Relaxed structures from a DFT study of CH3CHCH2 adsorbed on Rh(111) precovered with 4.0 CH3C per nm²

They can include metastable forms and reference structures, such as a clean host or a free molecule. Learned potentials proposed many of the starting structures, and made any amorphous part.

A slab (C11H18Rh64), relaxed in rev-vdW-DF2 with the first 32 atoms held:
93
Lattice="10.7803 0 0 -5.3901 9.336 0 0 0 25" pbc="T T F"
Rh 0 1.556 6
Rh 2.695 1.556 6
Rh 5.39 1.556 6
Rh 8.085 1.556 6
Rh -1.347 3.89 6
Rh 1.347 3.89 6
Rh 4.043 3.89 6
Rh 6.738 3.89 6
Rh -2.695 6.224 6
Rh 0 6.224 6
Rh 2.695 6.224 6
Rh 5.39 6.224 6
Rh -4.043 8.558 6
Rh -1.348 8.558 6
Rh 1.348 8.558 6
Rh 4.043 8.558 6
Rh 1.347 0.778 8.2
Rh 4.043 0.778 8.2
Rh 6.738 0.778 8.2
Rh 9.433 0.778 8.2
Rh 0 3.112 8.2
Rh 2.695 3.112 8.2
Rh 5.39 3.112 8.2
Rh 8.085 3.112 8.2
Rh -1.347 5.446 8.2
Rh 1.347 5.446 8.2
Rh 4.043 5.446 8.2
Rh 6.738 5.446 8.2
Rh -2.695 7.78 8.2
Rh 0 7.78 8.2
Rh 2.695 7.78 8.2
Rh 5.39 7.78 8.2
Rh -0.002 0.007 10.348
Rh 2.693 0.002 10.392
Rh 8.083 0.005 10.351
Rh 1.348 2.322 10.358
Rh 4.048 2.333 10.353
Rh 6.737 2.337 10.378
Rh 9.43 2.335 10.383
Rh -2.694 4.679 10.387
Rh -0.004 4.675 10.359
Rh 2.692 4.682 10.371
Rh 5.382 4.675 10.354
Rh -4.037 6.996 10.352
Rh -1.36 7.014 10.386
Rh 1.347 6.995 10.362
Rh 4.048 6.997 10.365
Rh -0.009 9.331 10.376
Rh 5.362 1.527 12.518
Rh 2.699 1.607 12.523
Rh -2.714 6.298 12.52
Rh 2.683 6.268 12.525
Rh 1.363 8.574 12.519
Rh 0.017 1.54 12.619
Rh 8.046 1.59 12.646
Rh 1.351 3.865 12.606
Rh 4.02 3.887 12.62
Rh 0.003 6.229 12.617
Rh 5.383 6.22 12.612
Rh -4.049 8.535 12.619
Rh 3.989 8.549 12.603
Rh -1.365 3.886 12.72
Rh 6.733 3.898 12.731
Rh -1.343 8.562 12.792
C 5.353 9.309 13.819
C 0.08 4.696 13.871
C 5.299 4.714 13.886
C 8.069 3.065 13.966
C 4.136 0.182 14.746
H 5.046 0.787 14.866
C -1.176 8.111 14.908
H 3.211 0.706 15.016
H -2.363 6.301 15.103
H -0.175 7.692 15.065
C 5.276 9.297 15.312
C 0.275 4.714 15.352
C 5.156 4.811 15.368
H -3.266 7.808 15.376
C 8.066 2.953 15.45
C -2.295 7.319 15.53
H 9.724 0.423 15.649
H 1.18 5.288 15.612
H 4.238 5.367 15.625
H 0.4 3.687 15.735
H 5.296 8.262 15.696
H 0.727 0.518 15.76
H 7.206 2.355 15.798
H 8.989 2.469 15.808
H 5.091 3.81 15.826
H 6.017 5.34 15.813
H 8.004 3.948 15.924
H -0.586 5.169 15.87
H -2.123 7.215 16.619

A slab (C11H18Rh64), relaxed in rev-vdW-DF2 with the first 32 atoms held:
93
Lattice="10.7803 0 0 -5.3901 9.336 0 0 0 25" pbc="T T F"
Rh 0 1.556 6
Rh 2.695 1.556 6
Rh 5.39 1.556 6
Rh 8.085 1.556 6
Rh -1.347 3.89 6
Rh 1.347 3.89 6
Rh 4.043 3.89 6
Rh 6.738 3.89 6
Rh -2.695 6.224 6
Rh 0 6.224 6
Rh 2.695 6.224 6
Rh 5.39 6.224 6
Rh -4.043 8.558 6
Rh -1.348 8.558 6
Rh 1.348 8.558 6
Rh 4.043 8.558 6
Rh 1.347 0.778 8.2
Rh 4.043 0.778 8.2
Rh 6.738 0.778 8.2
Rh 9.433 0.778 8.2
Rh 0 3.112 8.2
Rh 2.695 3.112 8.2
Rh 5.39 3.112 8.2
Rh 8.085 3.112 8.2
Rh -1.347 5.446 8.2
Rh 1.347 5.446 8.2
Rh 4.043 5.446 8.2
Rh 6.738 5.446 8.2
Rh -2.695 7.78 8.2
Rh 0 7.78 8.2
Rh 2.695 7.78 8.2
Rh 5.39 7.78 8.2
Rh 0.001 0.008 10.387
Rh 2.694 0.004 10.354
Rh 5.387 0.014 10.376
Rh 8.078 0.006 10.354
Rh -1.343 2.328 10.355
Rh 1.336 2.335 10.362
Rh 4.047 2.334 10.376
Rh 6.744 2.329 10.365
Rh -2.696 4.674 10.351
Rh 0 4.673 10.38
Rh 2.692 4.672 10.372
Rh 5.388 4.675 10.361
Rh -1.345 6.992 10.357
Rh 1.358 6.999 10.369
Rh 4.041 7.009 10.377
Rh 6.735 7.001 10.377
Rh -0.021 1.627 12.526
Rh 5.377 1.599 12.526
Rh 0.007 6.269 12.53
Rh 8.075 1.548 12.616
Rh 2.682 1.557 12.6
Rh -1.342 3.863 12.633
Rh 1.319 3.87 12.648
Rh 4.032 3.911 12.584
Rh 6.691 3.875 12.594
Rh -2.671 6.208 12.619
Rh 2.655 6.176 12.588
Rh 5.385 6.279 12.614
Rh -1.343 8.534 12.623
Rh 1.327 8.545 12.619
Rh -4.054 8.558 12.713
Rh 4.044 8.569 12.727
C 8.046 4.638 13.815
C 2.767 0.048 13.871
C 7.995 0.035 13.884
C 5.384 7.737 13.957
C 3.001 4.807 14.411
C 1.777 4.07 14.713
H 3.971 4.302 14.666
H 3.05 5.855 14.778
H 1.956 3.033 15.029
H 0.455 5.751 15.125
C 7.931 4.62 15.307
C 2.9 0.139 15.355
C 7.858 0.132 15.366
C 5.403 7.629 15.441
C 0.723 4.763 15.543
H 3.808 0.705 15.623
H 6.941 0.686 15.629
H -0.191 4.159 15.599
H 6.9 4.869 15.611
H 8.17 3.619 15.704
H 2.027 0.649 15.799
H 8.722 0.663 15.805
H -2.164 5.352 15.766
H 4.541 7.048 15.814
H 6.324 7.13 15.784
H -2.412 8.47 15.805
H 2.407 8.466 15.826
H 5.362 8.628 15.909
H 1.098 4.922 16.574

A slab (C11H18Rh64), relaxed in rev-vdW-DF2 with the first 32 atoms held:
93
Lattice="10.7803 0 0 -5.3901 9.336 0 0 0 25" pbc="T T F"
Rh 0 1.556 6
Rh 2.695 1.556 6
Rh 5.39 1.556 6
Rh 8.085 1.556 6
Rh -1.347 3.89 6
Rh 1.347 3.89 6
Rh 4.043 3.89 6
Rh 6.738 3.89 6
Rh -2.695 6.224 6
Rh 0 6.224 6
Rh 2.695 6.224 6
Rh 5.39 6.224 6
Rh -4.043 8.558 6
Rh -1.348 8.558 6
Rh 1.348 8.558 6
Rh 4.043 8.558 6
Rh 1.347 0.778 8.2
Rh 4.043 0.778 8.2
Rh 6.738 0.778 8.2
Rh 9.433 0.778 8.2
Rh 0 3.112 8.2
Rh 2.695 3.112 8.2
Rh 5.39 3.112 8.2
Rh 8.085 3.112 8.2
Rh -1.347 5.446 8.2
Rh 1.347 5.446 8.2
Rh 4.043 5.446 8.2
Rh 6.738 5.446 8.2
Rh -2.695 7.78 8.2
Rh 0 7.78 8.2
Rh 2.695 7.78 8.2
Rh 5.39 7.78 8.2
Rh 4.031 2.338 10.348
Rh 0.005 0.014 10.394
Rh 2.695 0.001 10.359
Rh -1.334 2.33 10.369
Rh 1.342 2.331 10.402
Rh 6.734 2.333 10.374
Rh -2.683 4.661 10.361
Rh 0 4.666 10.354
Rh 2.692 4.66 10.364
Rh 5.388 4.663 10.357
Rh -4.05 7.029 10.37
Rh -1.35 7.012 10.353
Rh 1.346 7.015 10.357
Rh 4.037 7.012 10.357
Rh 0.004 9.331 10.378
Rh 2.691 9.332 10.367
Rh -1.385 3.862 12.515
Rh 1.316 3.934 12.528
Rh 6.749 3.958 12.535
Rh -4.047 8.599 12.517
Rh 2.696 1.55 12.631
Rh 8.053 1.565 12.623
Rh 4.04 3.892 12.595
Rh -2.729 6.204 12.618
Rh 0.013 6.216 12.607
Rh 2.649 6.205 12.602
Rh 5.398 6.195 12.623
Rh -1.386 8.548 12.621
Rh 1.328 8.6 12.636
Rh 4.047 8.553 12.624
Rh 5.389 1.56 12.707
Rh -0.019 1.559 12.786
C -1.361 6.982 13.822
C 4.019 6.972 13.817
C 6.777 0.774 13.92
C 3.996 2.398 13.877
C -0.112 2.493 14.753
C -0.128 1.082 14.902
H -1.043 3.06 14.888
H 0.795 3.051 15.015
H 9.674 0.62 15.068
H -4.288 8.637 15.085
H 1.981 0.826 15.316
C 3.954 6.889 15.309
C -1.34 6.968 15.317
C 6.847 0.74 15.408
C 3.969 2.563 15.361
C 1.024 0.322 15.501
H 3.999 5.836 15.633
H 3.06 3.099 15.682
H 4.844 3.148 15.692
H -1.391 5.934 15.696
H 3.007 7.318 15.681
H -0.408 7.425 15.693
H -2.197 7.529 15.727
H 7.717 0.156 15.752
H 5.941 0.274 15.833
H 6.935 1.759 15.822
H 4.794 7.426 15.781
H 3.995 1.588 15.877
H 0.881 0.224 16.596

A slab (C11H18Rh64), relaxed in rev-vdW-DF2 with the first 32 atoms held:
93
Lattice="10.7803 0 0 -5.3901 9.336 0 0 0 25" pbc="T T F"
Rh 0 1.556 6
Rh 2.695 1.556 6
Rh 5.39 1.556 6
Rh 8.085 1.556 6
Rh -1.347 3.89 6
Rh 1.347 3.89 6
Rh 4.043 3.89 6
Rh 6.738 3.89 6
Rh -2.695 6.224 6
Rh 0 6.224 6
Rh 2.695 6.224 6
Rh 5.39 6.224 6
Rh -4.043 8.558 6
Rh -1.348 8.558 6
Rh 1.348 8.558 6
Rh 4.043 8.558 6
Rh 1.347 0.778 8.2
Rh 4.043 0.778 8.2
Rh 6.738 0.778 8.2
Rh 9.433 0.778 8.2
Rh 0 3.112 8.2
Rh 2.695 3.112 8.2
Rh 5.39 3.112 8.2
Rh 8.085 3.112 8.2
Rh -1.347 5.446 8.2
Rh 1.347 5.446 8.2
Rh 4.043 5.446 8.2
Rh 6.738 5.446 8.2
Rh -2.695 7.78 8.2
Rh 0 7.78 8.2
Rh 2.695 7.78 8.2
Rh 5.39 7.78 8.2
Rh 5.383 0.001 10.355
Rh 8.085 0.001 10.352
Rh 10.771 0.009 10.381
Rh 1.34 2.331 10.373
Rh 4.043 2.337 10.353
Rh 6.732 2.335 10.365
Rh 9.425 2.338 10.374
Rh -2.694 4.666 10.373
Rh -0.008 4.672 10.367
Rh 2.688 4.665 10.354
Rh 5.407 4.664 10.38
Rh -1.348 7.009 10.361
Rh 1.342 6.997 10.394
Rh 4.035 7.015 10.36
Rh 6.735 7.002 10.352
Rh -2.69 9.33 10.392
Rh 1.328 3.942 12.511
Rh 6.755 3.883 12.531
Rh 2.714 6.192 12.529
Rh -1.293 8.527 12.535
Rh 0.029 1.581 12.646
Rh 5.366 1.564 12.604
Rh 8.07 1.611 12.614
Rh -1.343 3.908 12.632
Rh 4.03 3.922 12.618
Rh -2.709 6.245 12.593
Rh 5.348 6.242 12.623
Rh 1.295 8.561 12.629
Rh 3.993 8.564 12.615
Rh 2.682 1.554 12.724
Rh -0.02 6.211 12.674
Rh -4.056 8.584 12.716
C 8.049 0.034 13.82
C 4.106 2.394 13.875
C 6.724 6.932 13.867
C 1.288 0.822 13.963
C -1.069 4.424 14.682
C -0.272 5.666 14.741
H -2.106 4.512 15.036
H -0.568 3.539 15.104
H 1.652 4.707 15.091
H -0.855 6.545 15.061
C 8.029 0.085 15.315
H 1.674 6.469 15.33
C 1.18 0.887 15.446
C 4.26 2.463 15.357
C 6.717 6.783 15.352
C 1.06 5.566 15.459
H 5.2 2.977 15.62
H 6.695 5.716 15.633
H 7.024 0.353 15.68
H 8.741 0.844 15.684
H 2.917 8.444 15.746
H 0.269 0.373 15.795
H 4.287 1.448 15.793
H 1.137 1.935 15.791
H 3.425 3.016 15.819
H -3.163 7.24 15.799
H 5.828 7.268 15.79
H 2.049 0.406 15.927
H 0.892 5.415 16.545

A slab (C11H18Rh64), relaxed in rev-vdW-DF2 with the first 32 atoms held:
93
Lattice="10.7803 0 0 -5.3901 9.336 0 0 0 25" pbc="T T F"
Rh 0 1.556 6
Rh 2.695 1.556 6
Rh 5.39 1.556 6
Rh 8.085 1.556 6
Rh -1.347 3.89 6
Rh 1.347 3.89 6
Rh 4.043 3.89 6
Rh 6.738 3.89 6
Rh -2.695 6.224 6
Rh 0 6.224 6
Rh 2.695 6.224 6
Rh 5.39 6.224 6
Rh -4.043 8.558 6
Rh -1.348 8.558 6
Rh 1.348 8.558 6
Rh 4.043 8.558 6
Rh 1.347 0.778 8.2
Rh 4.043 0.778 8.2
Rh 6.738 0.778 8.2
Rh 9.433 0.778 8.2
Rh 0 3.112 8.2
Rh 2.695 3.112 8.2
Rh 5.39 3.112 8.2
Rh 8.085 3.112 8.2
Rh -1.347 5.446 8.2
Rh 1.347 5.446 8.2
Rh 4.043 5.446 8.2
Rh 6.738 5.446 8.2
Rh -2.695 7.78 8.2
Rh 0 7.78 8.2
Rh 2.695 7.78 8.2
Rh 5.39 7.78 8.2
Rh 4.034 2.349 10.347
Rh 0.01 9.326 10.344
Rh 8.073 0.001 10.367
Rh 1.335 2.337 10.358
Rh 6.735 2.343 10.379
Rh 9.424 2.346 10.364
Rh -2.691 4.66 10.367
Rh -0.012 4.667 10.388
Rh 2.702 4.672 10.391
Rh 5.386 4.66 10.372
Rh -4.045 7.006 10.38
Rh -1.36 7 10.358
Rh 1.351 7.004 10.388
Rh 4.044 7.006 10.365
Rh -5.383 9.328 10.377
Rh -2.715 9.331 10.367
Rh 5.335 1.539 12.512
Rh -1.395 3.877 12.509
Rh 4.097 3.853 12.524
Rh -4.055 8.564 12.515
Rh 1.328 8.632 12.511
Rh -0.033 1.558 12.62
Rh 2.706 1.565 12.613
Rh 8.085 1.566 12.632
Rh -2.707 6.222 12.644
Rh 5.405 6.196 12.632
Rh -1.349 8.588 12.594
Rh 4.021 8.59 12.621
Rh 1.348 3.913 12.725
Rh 6.747 3.885 12.686
Rh 0.004 6.234 12.739
Rh 2.683 6.22 12.724
C 1.334 2.242 13.868
C -1.422 7.099 13.884
C 4.126 7.062 13.866
C 1.344 5.457 14.005
C 7.688 1.981 14.67
C 6.917 3.24 14.733
H 5.847 3.076 14.945
H 7.138 1.079 14.983
H 8.684 2.034 15.139
C 1.325 2.057 15.349
H -2.204 4.481 15.336
C 4.278 7.168 15.348
C -1.515 7.333 15.356
H 6.995 5.289 15.49
C 1.342 5.456 15.49
H 1.319 0.983 15.598
C 7.517 4.327 15.598
H 5.209 7.704 15.598
H -2.48 7.804 15.607
H -0.708 8.009 15.685
H 0.43 2.52 15.801
H 2.22 2.51 15.809
H 4.321 6.168 15.813
H 3.434 7.723 15.793
H 0.451 4.936 15.881
H 2.235 4.942 15.883
H -1.434 6.395 15.927
H 1.337 6.486 15.884
H 7.473 4.023 16.664

A slab (C8H12Rh64), relaxed in rev-vdW-DF2 with the first 32 atoms held:
84
Lattice="10.7803 0 0 -5.3901 9.336 0 0 0 25" pbc="T T F"
Rh 0 1.556 6
Rh 2.695 1.556 6
Rh 5.39 1.556 6
Rh 8.085 1.556 6
Rh -1.347 3.89 6
Rh 1.347 3.89 6
Rh 4.043 3.89 6
Rh 6.738 3.89 6
Rh -2.695 6.224 6
Rh 0 6.224 6
Rh 2.695 6.224 6
Rh 5.39 6.224 6
Rh -4.043 8.558 6
Rh -1.348 8.558 6
Rh 1.348 8.558 6
Rh 4.043 8.558 6
Rh 1.347 0.778 8.2
Rh 4.043 0.778 8.2
Rh 6.738 0.778 8.2
Rh 9.433 0.778 8.2
Rh 0 3.112 8.2
Rh 2.695 3.112 8.2
Rh 5.39 3.112 8.2
Rh 8.085 3.112 8.2
Rh -1.347 5.446 8.2
Rh 1.347 5.446 8.2
Rh 4.043 5.446 8.2
Rh 6.738 5.446 8.2
Rh -2.695 7.78 8.2
Rh 0 7.78 8.2
Rh 2.695 7.78 8.2
Rh 5.39 7.78 8.2
Rh 2.682 0.011 10.363
Rh 5.391 0.005 10.366
Rh 8.09 0.002 10.354
Rh 10.773 0.008 10.353
Rh 1.339 2.33 10.362
Rh 4.047 2.338 10.361
Rh 6.743 2.344 10.374
Rh 9.43 2.333 10.384
Rh 0.001 4.667 10.36
Rh 2.692 4.68 10.378
Rh 5.381 4.674 10.356
Rh 8.081 4.671 10.39
Rh -1.36 6.992 10.355
Rh 1.354 6.994 10.366
Rh 4.05 6.997 10.371
Rh 6.737 6.994 10.356
Rh 5.348 1.512 12.532
Rh 2.715 1.594 12.534
Rh -2.705 6.301 12.529
Rh 2.679 6.271 12.528
Rh -1.347 8.559 12.533
Rh 1.344 8.579 12.534
Rh 0.023 1.54 12.621
Rh 8.043 1.587 12.644
Rh 1.345 3.872 12.625
Rh 4.018 3.88 12.625
Rh 5.385 6.219 12.615
Rh -0.015 6.257 12.62
Rh -4.017 8.536 12.614
Rh 3.996 8.549 12.615
Rh -1.368 3.888 12.712
Rh 6.732 3.896 12.727
C 5.386 9.299 13.814
C 0.058 4.726 13.868
C 5.299 4.71 13.885
C 8.069 3.062 13.96
C 5.396 9.264 15.307
C 8.064 2.936 15.442
C 0.181 4.817 15.351
C 5.165 4.806 15.366
H 1.085 5.386 15.626
H 4.252 5.365 15.631
H 9.835 0.313 15.713
H 0.835 0.54 15.702
H 5.528 8.23 15.667
H 7.196 2.344 15.777
H 8.98 2.431 15.792
H 0.254 3.812 15.802
H 5.1 3.803 15.82
H -0.693 5.333 15.782
H 6.033 5.331 15.803
H 8.017 3.927 15.924
